Relaxed structures from a DFT study of interstitial H in amorphous In-Ga oxide (In:Ga = 2:1)

They can include metastable forms and reference structures, such as a clean host or a free molecule. Learned potentials proposed many of the starting structures, and made any amorphous part.

A periodic cell (Ga24HIn48O108, charge +1), relaxed in r2SCAN:
181
Lattice="13.1928 0 0 0 13.1928 0 0 0 13.1928" pbc="T T T"
In 1.191 6.956 0.023
O 9.258 3.33 0.081
O 12.402 8.105 0.104
O 4.551 10.45 0.101
O 3.957 2.791 0.218
In 11.33 12.214 0.27
In 4.65 7.19 0.417
In 8.316 9.239 0.362
Ga 0.321 1.7 0.476
O 6.611 2.647 0.572
In 3.213 11.956 0.672
In 8.072 12.339 0.731
O 9.585 0.572 0.796
In 0.548 9.712 0.815
Ga 10.913 7.102 0.878
O 6.621 8.037 0.916
O 1.724 0.336 1.086
Ga 10.703 4.223 1.204
O 5.529 5.421 1.206
Ga 5.219 3.674 1.308
O 4.596 0.297 1.421
In 7.473 6.157 1.432
O 12.308 0.668 1.521
O 1.406 2.951 1.479
O 7.203 10.699 1.623
O 9.579 5.81 1.653
In 8.34 2.16 1.781
O 12.159 10.959 1.841
O 3.835 8.285 1.904
In 5.351 9.702 1.907
O 1.878 10.899 1.917
O 12.186 5.128 2.103
O 1.055 7.794 2.078
In 3.047 1.658 2.221
O 9.135 8.904 2.244
O 10.294 2.805 2.343
O 7.358 0.299 2.451
Ga 0.404 4.044 2.567
O 11.318 7.672 2.638
In 0.505 12.57 2.657
O 4.315 11.358 2.844
O 4.332 3.235 2.886
In 10.882 9.796 3.005
Ga 5.608 12.779 2.982
Ga 11.414 1.571 3.174
O 7.335 3.189 3.31
O 7.413 6.399 3.442
O 1.507 5.229 3.455
In 12.964 6.739 3.583
In 2.653 7.764 3.58
O 12.768 2.812 3.659
In 9.611 6.487 3.705
In 7.974 9.84 3.774
Ga 2.75 10.908 3.832
O 9.483 11.303 3.761
O 2.124 0.828 3.946
O 6.013 8.973 3.889
O 4.817 0.896 4.043
O 4.194 6.418 4.039
O 12.374 0.217 4.174
Ga 5.781 2.525 4.226
Ga 5.898 7.08 4.197
O 1.056 11.424 4.347
O 6.603 11.746 4.297
O 9.805 1.379 4.381
In 8.368 12.965 4.421
In 3.295 4.57 4.484
O 9.566 4.554 4.468
Ga 8.602 2.973 4.729
O 3.184 9.395 4.789
O 11.832 9.678 4.834
O 9.101 8.133 4.899
O 11.448 6.434 5.131
O 1.065 7.505 5.086
In 0.601 1.857 5.212
O 5.198 3.939 5.232
Ga 3.406 0.408 5.306
O 7.143 1.623 5.277
In 12.453 11.555 5.436
In 5.461 10.454 5.51
O 3.597 11.77 5.489
O 2.291 3.173 5.66
In 10.995 4.482 5.934
O 6.352 6.952 6.002
O 7.475 9.745 6.11
In 10.851 8.333 6.166
O 12.122 2.659 6.348
Ga 7.855 7.94 6.357
In 10.392 1.139 6.539
O 9.278 3.004 6.489
O 8.707 12.928 6.568
O 4.335 1.195 6.714
O 1.692 0.79 6.757
In 5.525 5.088 6.867
Ga 0.871 7.544 6.897
In 2.534 10.503 6.918
O 11.837 12.91 6.884
In 6.413 0.698 6.996
O 3.633 6.038 6.966
O 0.502 11.009 7.244
Ga 2.905 2.338 7.27
O 4.598 9.694 7.261
O 10.381 10.15 7.304
O 6.296 11.818 7.335
O 9.229 7.526 7.511
In 8.458 11.057 7.524
O 12.397 8.123 7.65
O 0.79 5.948 7.831
O 7.246 4.717 7.915
In 4.146 7.783 7.939
O 2.091 8.611 7.912
O 4.159 3.664 7.986
O 11.129 4.792 7.964
In 0.381 12.974 8.111
O 1.465 3.128 8.417
In 12.28 3.094 8.449
In 8.656 3.219 8.478
In 2.495 5.016 8.541
In 12.062 10.131 8.494
O 10.306 1.865 8.614
Ga 5.113 11.09 8.593
O 3.347 11.695 8.562
O 7.07 1.753 8.661
O 5.954 7.139 8.753
In 12.312 6.131 9.095
Ga 9.336 8.223 9.214
O 8.066 9.695 9.178
O 12.794 1.318 9.35
Ga 7.067 5.707 9.451
O 3.398 1.433 9.626
O 12.08 11.96 9.591
O 3.17 6.867 9.735
In 4.838 2.995 9.8
O 8.937 12.266 9.844
O 5.558 12.492 9.906
In 10.732 0.369 9.974
O 10.679 7.052 10.04
O 4.961 9.887 10.046
Ga 3.448 12.826 10.046
In 1.427 1.898 10.172
O 8.085 7.136 10.249
O 0.195 9.777 10.177
O 1.482 12.744 10.172
O 12.522 4.252 10.259
O 8.539 4.454 10.251
In 1.747 8.344 10.295
In 6.446 8.495 10.348
O 10.421 9.602 10.256
In 7.353 0.463 10.352
O 5.741 4.829 10.478
O 3.146 4.23 10.62
O 0.153 7.07 10.727
Ga 8.954 10.668 10.826
Ga 0.226 11.556 10.851
Ga 4.197 5.89 10.997
O 8.959 1.67 11.201
O 6.08 2.083 11.161
In 11.796 8.429 11.337
In 9.461 6.04 11.483
O 5.377 7.199 11.669
O 7.404 9.947 11.718
In 5.532 11.199 11.678
O 11.409 0.479 11.93
In 7.637 3.37 11.882
O 3.829 12.774 11.925
O 1.134 2.308 12.107
Ga 12.436 4.339 12.053
H 6.864 5.993 12.164
O 1.826 8.766 12.417
O 6.781 12.849 12.373
Ga 10.248 1.788 12.646
O 7.624 5.515 12.574
O 13.065 11.27 12.593
In 2.401 3.928 12.661
O 11.075 5.482 12.747
O 3.169 5.976 12.703
O 9.757 7.844 12.75
In 5.206 1.115 12.794
O 9.542 11.102 12.772
O 0.666 5.019 12.965
O 11.866 2.915 13.161

A periodic cell (Ga24HIn48O108, charge +1), relaxed in HSE06:
181
Lattice="13.1928 0 0 0 13.1928 0 0 0 13.1928" pbc="T T T"
O 9.251 3.32 0.103
In 1.217 6.954 0.088
O 12.399 8.098 0.101
O 4.565 10.475 0.109
O 3.961 2.814 0.194
In 11.313 12.21 0.243
In 4.686 7.158 0.441
In 8.32 9.236 0.36
Ga 0.319 1.709 0.467
O 6.612 2.636 0.58
In 3.227 11.968 0.685
In 8.062 12.33 0.735
O 9.564 0.563 0.789
In 0.529 9.727 0.763
Ga 10.908 7.098 0.883
O 6.643 8.024 0.919
O 1.728 0.343 1.103
Ga 10.702 4.207 1.206
O 5.561 5.405 1.229
Ga 5.219 3.664 1.304
O 4.589 0.322 1.428
In 7.496 6.159 1.431
O 12.306 0.657 1.479
O 1.4 2.957 1.468
O 7.196 10.686 1.614
O 9.587 5.803 1.668
In 8.337 2.141 1.787
O 12.142 10.949 1.809
O 3.862 8.265 1.903
In 5.345 9.703 1.903
O 1.859 10.896 1.86
O 12.188 5.109 2.096
O 1.072 7.772 2.092
In 3.033 1.659 2.224
O 9.151 8.915 2.23
O 10.296 2.778 2.341
O 7.361 0.281 2.46
Ga 0.397 4.028 2.573
O 11.326 7.668 2.639
In 0.48 12.543 2.602
O 4.3 11.37 2.826
O 4.327 3.221 2.877
In 10.881 9.799 2.998
Ga 5.607 12.782 2.987
Ga 11.415 1.552 3.173
O 7.35 3.148 3.334
O 7.424 6.399 3.436
O 1.5 5.202 3.458
In 12.971 6.733 3.58
In 2.669 7.768 3.581
O 12.775 2.784 3.654
In 9.62 6.467 3.716
In 7.971 9.822 3.749
O 9.454 11.285 3.747
Ga 2.758 10.917 3.837
O 6.021 8.963 3.882
O 2.147 0.869 3.973
O 12.376 0.189 4.122
O 4.836 0.892 4.061
O 4.191 6.41 4.051
Ga 5.905 7.067 4.194
Ga 5.797 2.511 4.25
O 1.06 11.436 4.291
O 6.588 11.733 4.298
O 9.803 1.36 4.395
In 3.299 4.549 4.446
In 8.364 12.941 4.433
O 9.575 4.539 4.481
Ga 8.622 2.949 4.741
O 3.207 9.4 4.756
O 11.806 9.716 4.833
O 9.112 8.122 4.89
O 11.451 6.426 5.12
O 1.074 7.497 5.072
In 0.615 1.878 5.216
O 5.185 3.928 5.232
Ga 3.416 0.413 5.31
O 7.146 1.604 5.312
In 12.488 11.571 5.409
In 5.466 10.438 5.51
O 3.584 11.77 5.497
O 2.287 3.205 5.671
In 11.005 4.477 5.932
O 6.371 6.926 5.993
O 7.472 9.73 6.104
In 10.854 8.342 6.154
O 12.127 2.664 6.349
Ga 7.862 7.928 6.34
In 10.385 1.132 6.55
O 9.283 2.997 6.504
O 8.746 12.885 6.555
O 4.322 1.198 6.727
O 1.678 0.817 6.768
O 11.857 12.926 6.837
In 5.512 5.077 6.864
Ga 0.887 7.554 6.884
In 6.391 0.696 7.014
O 3.659 6.051 7.022
In 2.556 10.53 6.962
O 0.521 11.036 7.226
Ga 2.896 2.361 7.267
O 4.604 9.706 7.266
O 10.386 10.123 7.334
O 6.311 11.823 7.343
O 9.229 7.538 7.501
In 8.466 11.03 7.499
O 12.409 8.139 7.612
O 7.211 4.702 7.932
O 11.162 4.798 7.941
O 0.807 5.979 7.851
O 2.103 8.628 7.882
O 4.152 3.659 8.01
In 4.145 7.803 7.968
In 0.362 12.992 8.091
O 1.47 3.138 8.438
In 12.271 3.096 8.452
In 8.633 3.204 8.481
In 2.493 5.027 8.547
In 12.09 10.128 8.472
O 10.303 1.861 8.62
Ga 5.137 11.105 8.607
O 3.372 11.705 8.585
O 7.117 1.706 8.656
O 5.948 7.168 8.772
In 12.304 6.133 9.081
Ga 9.335 8.23 9.205
O 8.084 9.711 9.18
O 12.792 1.323 9.338
Ga 7.044 5.712 9.454
O 12.081 11.965 9.556
O 3.394 1.449 9.687
O 3.153 6.91 9.756
In 4.787 3.036 9.854
O 8.944 12.282 9.896
O 5.565 12.505 9.924
In 10.726 0.36 9.967
O 10.66 7.044 10.025
O 0.215 9.794 10.145
O 5.003 9.907 10.054
Ga 3.455 12.839 10.065
In 1.412 1.883 10.17
O 8.517 4.448 10.25
O 8.079 7.136 10.242
O 1.48 12.751 10.159
O 12.49 4.261 10.253
In 1.711 8.335 10.315
O 10.424 9.593 10.277
In 7.353 0.469 10.369
In 6.453 8.496 10.367
O 5.708 4.864 10.483
O 3.125 4.279 10.625
O 0.106 7.094 10.687
Ga 8.959 10.665 10.828
Ga 0.221 11.561 10.821
Ga 4.18 5.931 11.011
O 8.937 1.688 11.218
O 6.072 2.104 11.159
In 11.763 8.401 11.344
In 9.45 6.04 11.468
O 5.365 7.225 11.687
O 7.413 9.946 11.722
In 5.541 11.207 11.686
O 11.378 0.479 11.916
In 7.648 3.359 11.891
O 3.835 12.776 11.938
Ga 12.421 4.358 12.047
O 1.138 2.309 12.1
H 6.872 5.967 12.162
O 1.789 8.745 12.419
O 6.772 12.857 12.387
O 7.63 5.503 12.574
O 13.034 11.273 12.555
Ga 10.235 1.784 12.651
In 2.391 3.935 12.653
O 11.053 5.482 12.741
O 3.179 5.977 12.737
In 5.203 1.123 12.793
O 9.752 7.832 12.753
O 9.533 11.102 12.79
O 0.672 5.045 12.92
O 11.86 2.923 13.148

A periodic cell (Ga24HIn48O108, charge -1), relaxed in r2SCAN:
181
Lattice="13.1928 0 0 0 13.1928 0 0 0 13.1928" pbc="T T T"
O 9.285 3.27 0.102
O 4.555 10.471 0.078
O 3.958 2.808 0.191
In 1.248 6.937 0.203
O 12.419 8.08 0.168
In 4.701 7.151 0.293
In 8.301 9.234 0.345
In 11.349 12.237 0.273
Ga 0.349 1.77 0.481
O 6.612 2.63 0.587
In 3.231 11.976 0.667
In 8.094 12.328 0.737
O 9.628 0.538 0.806
In 0.534 9.732 0.817
Ga 10.92 7.093 0.934
O 6.612 8.037 0.851
O 1.751 0.364 1.094
Ga 10.726 4.233 1.207
O 5.525 5.421 1.191
Ga 5.217 3.685 1.297
In 7.491 6.125 1.328
O 4.603 0.312 1.429
O 12.346 0.7 1.528
O 1.419 2.98 1.517
O 7.196 10.692 1.592
O 9.636 5.814 1.704
In 8.361 2.167 1.78
O 3.849 8.251 1.82
O 12.162 10.979 1.84
In 5.354 9.667 1.876
O 1.877 10.923 1.908
O 12.239 5.139 2.115
O 1.041 7.834 2.147
In 3.059 1.704 2.227
O 9.134 8.902 2.229
O 7.373 0.305 2.438
O 10.326 2.82 2.359
Ga 0.438 4.053 2.63
O 11.318 7.694 2.682
In 0.53 12.604 2.665
O 4.324 11.352 2.816
O 4.388 3.218 2.886
In 10.879 9.804 2.985
Ga 5.61 12.787 2.973
Ga 11.436 1.575 3.174
O 7.351 3.194 3.308
O 7.399 6.397 3.351
In 2.687 7.774 3.532
O 1.502 5.236 3.556
In 12.947 6.745 3.624
O 12.78 2.813 3.697
In 9.543 6.498 3.744
O 9.471 11.292 3.742
In 7.999 9.774 3.825
Ga 2.755 10.913 3.8
O 6.015 8.959 3.875
O 2.133 0.85 3.964
O 4.202 6.428 4.001
O 4.829 0.896 4.056
O 12.379 0.213 4.175
Ga 5.758 2.573 4.209
Ga 5.921 7.052 4.181
O 1.064 11.427 4.346
O 6.59 11.766 4.281
O 9.807 1.365 4.363
In 8.363 12.956 4.401
O 9.547 4.557 4.489
Ga 8.595 2.965 4.732
In 3.25 4.716 4.748
O 3.22 9.402 4.734
O 11.82 9.679 4.819
O 9.016 8.113 4.95
O 1.063 7.536 5.059
In 0.617 1.86 5.249
O 11.433 6.438 5.162
Ga 3.435 0.417 5.301
O 7.132 1.642 5.265
O 5.193 3.956 5.277
In 12.448 11.541 5.442
In 5.456 10.45 5.471
O 3.599 11.773 5.473
O 2.29 3.161 5.747
In 10.984 4.491 5.946
O 6.289 6.916 5.999
In 10.784 8.366 6.15
O 7.51 9.828 6.051
O 12.142 2.683 6.366
In 10.41 1.139 6.516
O 9.297 2.973 6.478
Ga 7.671 8.028 6.637
O 8.71 12.947 6.551
O 4.345 1.173 6.738
O 1.695 0.78 6.798
O 3.503 5.94 6.795
Ga 0.815 7.53 6.857
In 2.52 10.508 6.882
O 11.864 12.938 6.861
In 6.439 0.708 6.988
In 5.537 5.073 6.957
O 4.591 9.669 7.227
O 0.493 11.014 7.233
Ga 2.921 2.296 7.341
O 10.444 10.237 7.268
O 6.309 11.825 7.33
O 9.29 7.57 7.507
In 8.501 11.082 7.512
O 12.353 8.112 7.646
O 2.083 8.603 7.72
O 0.705 5.908 7.766
In 4.061 7.722 7.779
O 7.332 4.687 7.903
O 4.165 3.658 8.018
O 11.07 4.762 7.985
H 6.768 8.281 8.041
In 0.371 12.96 8.122
O 1.463 3.111 8.477
In 12.292 3.098 8.465
In 8.723 3.192 8.486
In 2.431 5.011 8.502
In 12.088 10.098 8.525
O 3.35 11.699 8.543
O 10.344 1.836 8.593
Ga 5.113 11.097 8.553
O 7.098 1.745 8.661
O 5.431 6.443 8.884
In 12.245 6.149 9.066
Ga 9.364 8.199 9.22
O 8.215 9.76 9.221
O 12.792 1.312 9.366
Ga 7.148 5.533 9.521
O 3.405 1.448 9.604
O 3.006 6.911 9.614
O 12.104 11.959 9.597
In 4.879 2.979 9.824
O 8.97 12.28 9.85
O 5.559 12.497 9.897
In 10.742 0.374 9.995
O 5.013 9.9 9.991
Ga 3.496 12.834 10.034
O 10.602 7.008 10.089
O 8.005 7.108 10.132
O 0.342 9.832 10.114
In 1.419 1.841 10.21
O 12.515 4.273 10.248
O 8.635 4.41 10.243
In 6.472 8.499 10.195
O 1.515 12.765 10.185
O 10.523 9.599 10.264
In 7.386 0.471 10.37
In 1.725 8.312 10.425
O 3.275 4.378 10.558
Ga 4.428 5.972 10.58
O 5.928 4.657 10.661
O 0.052 7.111 10.674
Ga 9.011 10.669 10.825
Ga 0.265 11.551 10.847
O 9.013 1.652 11.181
O 6.111 2.028 11.172
In 11.721 8.355 11.427
O 5.187 7.378 11.482
In 9.401 6.037 11.552
O 7.425 9.917 11.679
In 5.571 11.178 11.661
O 11.459 0.493 11.939
In 7.584 3.475 11.932
O 3.845 12.792 11.918
Ga 12.436 4.375 12.044
O 1.224 2.358 12.123
O 6.803 12.825 12.375
O 1.778 8.764 12.49
Ga 10.261 1.783 12.638
In 2.481 4.041 12.582
O 7.761 5.468 12.616
O 13.073 11.277 12.585
O 9.568 11.099 12.749
In 5.227 1.115 12.808
O 11.086 5.487 12.777
O 9.808 7.882 12.758
O 0.68 5.038 12.909
O 3.09 6.028 12.866
O 11.906 2.923 13.148

A periodic cell (Ga24HIn48O108, charge -1), relaxed in HSE06:
181
Lattice="13.1928 0 0 0 13.1928 0 0 0 13.1928" pbc="T T T"
O 4.557 10.507 0.041
In 11.351 12.162 0.089
O 9.294 3.287 0.165
O 12.366 8.018 0.168
O 3.954 2.713 0.319
In 8.258 9.251 0.322
Ga 0.28 1.76 0.415
In 1.116 6.778 0.408
O 6.626 2.613 0.608
O 2.882 5.707 0.641
In 4.497 6.963 0.561
In 0.539 9.667 0.638
O 6.527 8.025 0.726
In 3.24 11.976 0.69
O 9.599 0.549 0.765
In 8.106 12.321 0.75
Ga 10.845 7.093 0.943
O 1.832 0.306 1.246
Ga 10.715 4.183 1.217
O 5.61 5.351 1.242
O 12.36 0.581 1.274
In 7.505 6.173 1.267
O 4.658 0.283 1.45
Ga 5.225 3.634 1.351
O 1.34 2.943 1.478
O 7.161 10.682 1.576
O 12.112 10.818 1.605
O 9.626 5.771 1.706
In 8.384 2.138 1.784
In 5.325 9.671 1.823
O 1.816 10.826 1.778
O 3.81 8.317 1.92
O 12.271 5.011 2.115
O 9.134 8.876 2.151
In 3.055 1.675 2.273
O 0.997 7.734 2.258
O 10.392 2.718 2.362
In 0.376 12.396 2.42
O 7.42 0.276 2.458
Ga 0.351 3.844 2.73
O 11.285 7.633 2.69
O 4.289 11.355 2.796
O 4.363 3.225 2.949
In 10.872 9.8 2.92
Ga 5.639 12.762 2.969
Ga 11.387 1.383 3.185
O 7.376 3.142 3.325
O 7.397 6.493 3.275
In 12.929 6.657 3.635
In 2.653 7.837 3.617
O 12.835 2.461 3.733
In 9.535 6.489 3.72
In 7.966 9.728 3.743
O 9.409 11.216 3.67
O 11.944 12.89 3.707
O 1.379 4.948 3.754
O 5.976 8.975 3.871
Ga 2.788 11.009 3.854
O 4.167 6.418 3.964
O 4.902 0.869 4.064
Ga 5.893 7.06 4.137
O 2.303 1.316 4.23
O 1.162 11.735 4.237
Ga 5.823 2.509 4.255
O 6.605 11.751 4.274
O 9.806 1.353 4.412
In 8.412 12.902 4.392
In 3.329 4.582 4.546
O 9.541 4.562 4.487
Ga 8.633 2.941 4.735
O 11.891 9.721 4.707
O 3.096 9.483 4.804
O 9.06 8.145 4.869
O 1.056 7.472 5.042
O 11.426 6.46 5.15
O 7.191 1.609 5.305
O 5.213 3.905 5.277
In 12.507 11.592 5.338
Ga 3.528 0.495 5.376
In 0.804 2.221 5.479
In 5.535 10.488 5.534
O 3.655 11.838 5.51
O 6.374 6.847 5.906
In 10.929 4.587 5.988
O 7.558 9.801 6.012
O 2.374 3.522 6.146
In 10.844 8.466 6.064
O 12.236 2.939 6.406
O 12.132 0.063 6.545
In 10.415 1.163 6.53
O 9.315 2.991 6.485
Ga 7.762 7.96 6.487
O 8.811 12.896 6.528
O 4.49 1.249 6.773
O 3.664 6.068 6.801
Ga 0.792 7.583 6.826
O 1.83 0.938 6.903
In 5.542 5.077 6.894
In 2.569 10.526 6.914
In 6.545 0.689 7.04
O 0.546 11.1 7.111
O 10.595 10.354 7.165
O 9.415 7.496 7.346
O 4.658 9.664 7.253
O 6.395 11.8 7.348
In 8.596 11.023 7.437
Ga 3.097 2.282 7.555
O 12.353 8.188 7.585
O 0.545 5.946 7.669
O 2.106 8.603 7.654
O 7.266 4.754 7.927
In 4.043 7.774 7.905
O 10.881 4.791 8.013
In 2.323 5.001 8.05
H 7.107 8.122 7.991
In 0.427 13.028 8.026
O 4.207 3.775 8.178
In 12.264 3.177 8.508
In 8.757 3.269 8.483
O 3.449 11.689 8.549
O 10.359 1.84 8.579
O 1.43 3.214 8.631
In 12.138 10.085 8.564
Ga 5.203 11.059 8.588
O 7.277 1.709 8.652
In 12.052 6.249 8.966
Ga 9.01 8.037 9.028
O 5.422 6.741 9.143
O 8.491 9.799 9.178
O 12.806 1.356 9.315
O 12.255 12.02 9.433
O 3.416 1.49 9.497
Ga 7.05 5.555 9.548
O 2.84 6.759 9.562
In 10.827 0.336 9.898
O 0.681 9.941 9.892
O 9.026 12.338 9.935
O 5.612 12.505 9.888
In 4.747 3.066 10.037
O 10.391 7.17 10.011
O 5.109 9.868 10.039
Ga 3.547 12.867 10.001
O 1.589 12.848 10.123
In 1.411 1.854 10.216
O 12.214 4.383 10.204
O 8.58 4.461 10.219
O 7.841 7.131 10.225
In 7.43 0.512 10.389
O 12.993 7.279 10.495
In 1.619 8.19 10.45
O 10.857 9.969 10.484
Ga 4.269 5.918 10.566
O 5.868 4.728 10.685
In 6.208 8.303 10.716
Ga 0.398 11.552 10.721
Ga 9.121 10.664 10.795
O 3.296 4.336 10.927
O 8.912 1.795 11.24
O 6.084 2.042 11.182
In 9.38 6.028 11.506
In 11.523 8.347 11.476
O 7.443 9.884 11.641
O 4.717 7.267 11.732
In 5.602 11.237 11.653
O 11.366 0.49 11.849
In 7.6 3.462 11.949
O 3.876 12.83 11.893
Ga 12.343 4.415 11.984
O 1.276 2.242 12.149
O 13.161 11.287 12.449
O 6.83 12.836 12.384
O 0.694 5.113 12.526
O 1.74 8.484 12.511
Ga 10.222 1.782 12.617
O 7.762 5.458 12.586
In 5.255 1.104 12.841
In 2.407 3.957 12.812
O 11.037 5.514 12.771
O 9.739 7.86 12.752
O 9.524 11.086 12.781
O 11.886 2.934 13.073

A periodic cell (Ga24HIn48O108, charge +1), relaxed in r2SCAN:
181
Lattice="13.1928 0 0 0 13.1928 0 0 0 13.1928" pbc="T T T"
In 1.159 6.961 0.011
O 9.27 3.311 0.105
O 12.401 8.113 0.111
O 4.535 10.447 0.088
O 3.955 2.788 0.227
In 11.33 12.219 0.277
In 8.288 9.232 0.356
Ga 0.308 1.702 0.472
In 4.612 7.134 0.502
O 6.609 2.636 0.603
In 3.204 11.958 0.667
In 8.075 12.341 0.736
O 9.59 0.565 0.806
In 0.546 9.714 0.825
Ga 10.912 7.103 0.883
O 6.567 8.033 0.891
O 1.716 0.329 1.086
Ga 10.712 4.223 1.204
Ga 5.218 3.653 1.331
O 5.497 5.403 1.259
In 7.486 6.117 1.32
O 4.593 0.289 1.42
O 12.306 0.67 1.529
O 1.407 2.95 1.474
O 7.186 10.699 1.601
O 9.61 5.808 1.65
In 8.349 2.158 1.795
O 12.155 10.963 1.847
O 3.794 8.304 1.914
In 5.338 9.699 1.894
O 1.876 10.899 1.923
O 12.205 5.132 2.101
O 1.048 7.787 2.081
In 3.037 1.644 2.218
O 9.121 8.914 2.235
O 10.302 2.816 2.363
O 7.357 0.292 2.458
Ga 0.414 4.044 2.571
O 11.312 7.685 2.64
In 0.501 12.57 2.665
O 4.31 11.347 2.847
O 4.317 3.211 2.898
In 10.871 9.798 3.002
Ga 5.605 12.767 2.98
Ga 11.415 1.573 3.179
O 7.327 3.175 3.322
O 7.414 6.408 3.339
O 1.519 5.234 3.45
In 12.95 6.738 3.581
In 2.639 7.748 3.602
O 12.778 2.809 3.656
In 9.581 6.486 3.686
In 7.962 9.834 3.77
Ga 2.741 10.896 3.831
O 9.472 11.298 3.77
O 2.117 0.813 3.943
O 6.005 8.96 3.872
O 4.815 0.878 4.047
O 4.198 6.409 4.026
Ga 5.916 7.058 4.147
O 12.369 0.218 4.181
Ga 5.775 2.507 4.237
O 6.599 11.729 4.295
O 9.796 1.377 4.385
O 1.048 11.414 4.351
In 8.358 12.963 4.423
In 3.299 4.553 4.464
O 9.536 4.566 4.485
Ga 8.592 2.972 4.739
O 3.179 9.387 4.797
O 11.828 9.677 4.829
O 9.092 8.129 4.889
O 11.438 6.432 5.126
O 1.052 7.496 5.1
In 0.592 1.85 5.215
O 5.193 3.93 5.229
Ga 3.399 0.396 5.301
O 7.135 1.612 5.289
In 12.446 11.551 5.442
In 5.443 10.431 5.499
O 3.588 11.759 5.49
O 2.286 3.164 5.645
In 10.978 4.491 5.937
O 6.377 6.918 5.951
O 7.457 9.729 6.109
In 10.851 8.329 6.154
O 12.108 2.662 6.342
Ga 7.853 7.925 6.349
In 10.387 1.14 6.539
O 9.266 3.001 6.497
O 8.698 12.931 6.573
O 4.325 1.183 6.711
O 1.683 0.78 6.753
In 5.518 5.097 6.851
Ga 0.859 7.545 6.911
In 2.525 10.506 6.925
O 11.832 12.911 6.887
In 6.401 0.69 7.002
O 3.63 6.046 6.981
Ga 2.895 2.33 7.254
O 4.589 9.698 7.268
O 10.384 10.153 7.291
O 0.496 11.009 7.252
O 6.29 11.813 7.331
O 9.236 7.525 7.501
In 8.457 11.053 7.496
O 12.385 8.121 7.658
O 7.236 4.726 7.892
O 0.794 5.962 7.866
O 2.081 8.613 7.931
O 4.146 3.655 7.965
O 11.133 4.797 7.966
In 4.132 7.79 7.953
In 0.373 12.976 8.119
O 1.453 3.121 8.391
In 12.268 3.093 8.444
In 8.636 3.219 8.483
In 2.493 4.999 8.531
In 12.054 10.134 8.499
O 10.291 1.864 8.612
Ga 5.104 11.106 8.593
O 3.339 11.697 8.571
O 7.002 1.779 8.675
O 5.971 7.17 8.717
In 12.302 6.123 9.12
O 8.091 9.709 9.149
Ga 9.363 8.213 9.206
O 12.791 1.325 9.354
Ga 7.077 5.709 9.439
O 3.399 1.431 9.618
O 12.071 11.964 9.597
In 4.889 2.95 9.74
O 3.199 6.894 9.771
O 8.936 12.284 9.861
O 5.568 12.494 9.91
In 10.73 0.382 9.981
O 10.664 7.035 10.067
O 4.951 9.885 10.052
Ga 3.431 12.83 10.055
In 1.43 1.927 10.162
O 8.509 4.465 10.217
O 8.079 7.162 10.221
In 6.51 8.573 10.223
O 10.422 9.602 10.248
O 0.183 9.779 10.186
O 1.472 12.748 10.174
O 12.551 4.241 10.258
In 1.733 8.35 10.3
In 7.359 0.492 10.377
O 5.681 4.847 10.389
O 3.11 4.192 10.603
O 0.148 7.071 10.75
Ga 8.977 10.69 10.839
Ga 0.217 11.56 10.857
Ga 4.157 5.817 10.973
O 8.961 1.698 11.198
O 6.093 2.123 11.189
In 11.77 8.418 11.35
In 9.391 6.055 11.533
O 5.491 7.134 11.685
O 7.408 9.952 11.695
In 5.534 11.209 11.682
O 11.41 0.485 11.938
In 7.623 3.459 11.929
H 6.281 6.567 11.93
O 3.832 12.781 11.924
O 1.145 2.283 12.108
Ga 12.429 4.352 12.051
O 1.834 8.76 12.425
O 6.781 12.856 12.379
O 7.609 5.525 12.535
Ga 10.238 1.788 12.644
O 13.069 11.275 12.601
In 2.397 3.905 12.662
O 11.082 5.496 12.739
O 3.2 5.98 12.663
In 5.211 1.124 12.799
O 9.764 7.874 12.758
O 9.543 11.107 12.767
O 0.684 5.019 12.951
O 11.876 2.922 13.162
